Relaxed structures from a DFT study of interstitial F in amorphous In-Zn oxide (In:Zn = 1:5)

They can include metastable forms and reference structures, such as a clean host or a free molecule. Learned potentials proposed many of the starting structures, and made any amorphous part.

A periodic cell (FIn12O78Zn60, charge -1), relaxed in r2SCAN:
151
Lattice="12.1805 0 0 0 12.1805 0 0 0 12.1805" pbc="T T T"
Zn 1.185 11.992 0.239
O 4.933 10.529 0.335
O 9.37 1.449 0.362
Zn 4.957 2.7 0.729
O 0.898 1.79 0.751
Zn 6.709 10.883 0.906
O 8.691 7.16 1.043
Zn 8.989 9.112 1.011
Zn 7.613 1.181 1.093
O 11.139 3.864 1.248
In 1.172 4.137 1.178
O 1.054 6.263 1.213
O 4.26 0.945 1.28
Zn 2.961 6.631 1.333
Zn 10.664 6.925 1.254
In 11.05 1.693 1.377
Zn 7.703 4.461 1.473
O 11.041 8.948 1.451
O 6.683 2.748 1.635
O 3.306 3.578 1.558
O 4.089 8.196 1.568
O 1.784 10.82 1.644
Zn 0.909 9.047 1.668
Zn 3.625 10.13 1.684
O 6.095 5.67 1.753
Zn 2.65 1.748 2.033
O 7.298 9.337 2.005
Zn 7.025 7.356 2.174
O 9.568 11.461 2.648
O 6.843 12.116 2.578
Zn 4.605 4.661 2.722
Zn 4.981 0.171 3.064
Zn 10.475 4.314 3.13
O 10.807 6.295 3.085
Zn 10.802 10.038 3.148
O 8.508 4.138 3.253
O 0.963 4.246 3.293
O 3.33 5.959 3.318
Zn 0.619 6.272 3.287
O 1.623 8.118 3.269
O 10.97 1.901 3.411
Zn 7.089 2.535 3.518
Zn 3.714 7.888 3.512
O 3.883 10.749 3.509
Zn 1.916 11.255 3.594
O 1.964 1.093 3.683
In 7.945 10.546 3.673
Zn 9.666 0.635 4.064
O 5.68 3.825 4.121
O 7.439 6.943 4.076
O 0.229 10.368 4.122
Zn 9.438 7.121 4.183
O 9.477 9.081 4.309
In 0.527 2.607 4.466
Zn 7.17 5.087 4.457
O 8.02 1.618 4.928
O 4.852 0.572 5.037
Zn 2.505 5.169 4.966
O 4.582 8.363 5.115
O 10.974 3.957 5.166
In 1.022 8.554 5.22
Zn 6.541 8.148 5.298
O 6.757 10.151 5.312
Zn 4.741 10.467 5.291
O 0.864 6.328 5.35
O 2.642 3.172 5.603
O 10.032 11.731 5.577
In 2.848 0.93 5.733
Zn 4.642 3.59 5.711
In 9.275 3.038 5.885
O 2.103 11.092 5.858
In 12.086 11.441 5.968
O 0.527 1.308 6.076
O 9.828 6.843 6.146
Zn 6.397 0.926 6.164
O 7.762 4.444 6.255
O 4.023 5.383 6.342
Zn 9.863 8.962 6.265
In 11.494 5.469 6.543
O 11.798 9.238 6.588
Zn 4.053 7.333 6.664
O 2.275 8.224 6.921
O 5.522 2.505 7.087
O 6.899 7.595 7.111
O 4.747 10.386 7.34
Zn 2.856 10.08 7.404
Zn 6.948 10.232 7.359
O 9.992 1.973 7.507
In 8.337 6.153 7.511
Zn 2.328 3.287 7.606
In 9.362 12.029 7.551
O 7.254 0.07 7.668
Zn 11.966 2.076 7.726
O 8.945 9.89 7.679
O 2.87 1.263 7.817
Zn 6.999 3.465 7.828
O 0.525 3.95 7.75
F 9.767 4.632 7.944
O 11.433 11.615 8.015
Zn 4.741 5.1 8.207
Zn 1.179 7.376 8.186
O 11.698 6.423 8.386
Zn 12.019 9.794 8.46
O 4.44 6.993 8.585
Zn 4.535 1.82 8.681
O 6.665 5.194 8.835
O 1.666 10.377 8.907
O 3.67 3.684 8.989
Zn 2.019 0.164 9.174
In 6.335 7.656 9.17
O 6.769 9.692 9.347
Zn 5.004 10.585 9.318
O 0.502 1.373 9.442
O 7.628 2.55 9.428
Zn 9.589 2.44 9.46
Zn 0.271 4.823 9.528
O 8.598 7.228 9.528
Zn 8.849 9.453 9.623
O 9.375 0.388 9.713
Zn 7.133 0.599 9.748
O 5.109 0.361 9.828
Zn 10.574 7.166 9.759
O 10.963 9.052 9.824
Zn 11.344 0.009 9.88
O 1.607 6.569 9.854
Zn 3.356 7.297 10.155
O 10.996 3.458 10.326
O 3.976 9.142 10.363
Zn 6.971 3.999 10.517
Zn 3.316 4.337 10.806
Zn 2.23 9.921 10.761
Zn 0.469 2.448 10.97
O 2.543 11.9 11.043
O 1.426 4.093 11.209
O 6.277 7.305 11.293
O 5.237 3.861 11.4
Zn 8.209 6.693 11.417
O 10.982 6.365 11.534
Zn 0.735 6.947 11.546
O 9.159 9.988 11.525
Zn 9.211 11.919 11.609
Zn 4.4 0.032 11.66
O 7.163 0.043 11.734
O 3.589 6.113 11.721
Zn 11.297 9.703 11.661
O 11.568 11.681 11.726
Zn 10.242 4.473 11.782
O 8.278 4.724 11.794
O 1.027 8.873 11.861
Zn 5.054 8.668 11.992
Zn 5.437 5.725 12.124

A periodic cell (FIn12O78Zn60, charge -1), relaxed in HSE06:
151
Lattice="12.1805 0 0 0 12.1805 0 0 0 12.1805" pbc="T T T"
Zn 1.163 11.986 0.243
O 4.923 10.528 0.336
O 9.392 1.42 0.401
Zn 4.959 2.71 0.749
O 0.877 1.79 0.754
Zn 6.694 10.884 0.904
O 8.701 7.162 1.033
Zn 8.995 9.114 1.004
Zn 7.622 1.162 1.101
O 11.135 3.887 1.241
In 1.168 4.146 1.172
O 1.054 6.259 1.211
O 4.25 0.954 1.277
Zn 2.954 6.636 1.33
Zn 10.67 6.935 1.256
In 11.05 1.75 1.397
Zn 7.691 4.454 1.47
O 11.039 8.953 1.461
O 6.693 2.733 1.638
O 3.299 3.59 1.564
O 4.071 8.2 1.574
Zn 0.898 9.057 1.672
Zn 3.623 10.136 1.695
O 1.779 10.823 1.652
O 6.09 5.67 1.751
Zn 2.642 1.76 2.028
O 7.3 9.328 1.991
Zn 7.054 7.341 2.178
O 6.831 12.094 2.577
Zn 4.601 4.679 2.738
O 9.538 11.432 2.671
Zn 4.976 0.173 3.068
Zn 10.49 4.337 3.139
O 10.816 6.309 3.092
O 8.518 4.145 3.247
Zn 10.791 10.031 3.171
O 0.918 4.222 3.272
O 3.302 5.952 3.329
Zn 0.631 6.261 3.29
O 1.61 8.12 3.284
O 10.97 1.895 3.421
Zn 7.095 2.562 3.522
Zn 3.694 7.879 3.518
O 3.881 10.752 3.519
Zn 1.912 11.262 3.6
O 1.966 1.103 3.686
In 7.922 10.519 3.657
Zn 9.662 0.617 4.058
O 5.687 3.845 4.128
O 7.45 6.94 4.079
O 0.227 10.364 4.133
Zn 9.448 7.124 4.203
O 9.463 9.078 4.325
In 0.525 2.597 4.459
Zn 7.194 5.085 4.467
O 8.029 1.626 4.918
O 4.844 0.605 5.033
Zn 2.51 5.177 5.003
O 4.593 8.345 5.108
O 10.972 3.954 5.18
In 1 8.542 5.22
Zn 6.548 8.139 5.306
O 6.759 10.144 5.305
Zn 4.745 10.447 5.288
O 0.856 6.318 5.36
O 2.652 3.176 5.601
O 10.054 11.751 5.589
In 2.849 0.939 5.728
Zn 4.649 3.585 5.715
In 9.285 3.022 5.867
O 2.096 11.12 5.852
In 12.093 11.45 5.964
O 0.53 1.317 6.066
Zn 6.397 0.935 6.16
O 9.832 6.832 6.163
O 7.797 4.432 6.26
Zn 9.868 8.968 6.273
O 4.029 5.382 6.352
In 11.49 5.46 6.546
O 11.803 9.239 6.584
Zn 4.058 7.336 6.668
O 2.27 8.22 6.899
O 5.536 2.513 7.095
O 6.908 7.572 7.114
O 4.731 10.384 7.331
Zn 2.836 10.083 7.382
Zn 6.958 10.249 7.354
O 9.985 1.983 7.499
In 8.339 6.144 7.514
In 9.369 12.037 7.548
Zn 2.334 3.279 7.606
O 7.268 0.075 7.657
Zn 11.963 2.079 7.716
O 0.531 3.948 7.746
O 8.952 9.907 7.68
O 2.876 1.263 7.808
Zn 7.02 3.462 7.833
F 9.756 4.65 7.997
O 11.438 11.629 8
Zn 4.745 5.102 8.213
Zn 1.197 7.344 8.167
O 11.71 6.413 8.374
Zn 12.012 9.813 8.451
O 4.457 6.997 8.587
Zn 4.537 1.817 8.677
O 6.67 5.185 8.83
O 1.664 10.385 8.895
O 3.671 3.687 8.994
Zn 2.01 0.17 9.169
In 6.345 7.653 9.163
O 6.764 9.679 9.325
Zn 5.003 10.575 9.306
O 0.503 1.386 9.437
O 7.625 2.545 9.439
Zn 9.585 2.441 9.452
Zn 0.268 4.814 9.522
O 8.596 7.227 9.524
Zn 8.852 9.444 9.616
O 9.384 0.392 9.705
Zn 10.578 7.161 9.741
O 5.108 0.354 9.833
Zn 7.135 0.597 9.761
O 1.614 6.568 9.848
O 10.972 9.039 9.807
Zn 11.348 0.022 9.865
Zn 3.364 7.293 10.15
O 10.995 3.455 10.329
O 3.963 9.143 10.364
Zn 6.967 3.996 10.517
Zn 2.22 9.927 10.748
Zn 3.316 4.336 10.814
Zn 0.461 2.45 10.974
O 2.522 11.904 11.043
O 1.427 4.088 11.22
O 6.269 7.308 11.281
O 5.238 3.865 11.41
Zn 8.198 6.692 11.414
O 10.987 6.371 11.525
Zn 0.738 6.951 11.538
O 9.17 9.977 11.515
Zn 11.298 9.691 11.645
Zn 9.237 11.914 11.605
Zn 4.372 0.022 11.661
O 7.195 0.03 11.736
O 3.589 6.118 11.723
O 11.571 11.659 11.694
Zn 10.242 4.49 11.768
O 8.274 4.727 11.792
O 1.03 8.873 11.863
Zn 5.029 8.665 11.991
Zn 5.433 5.731 12.123
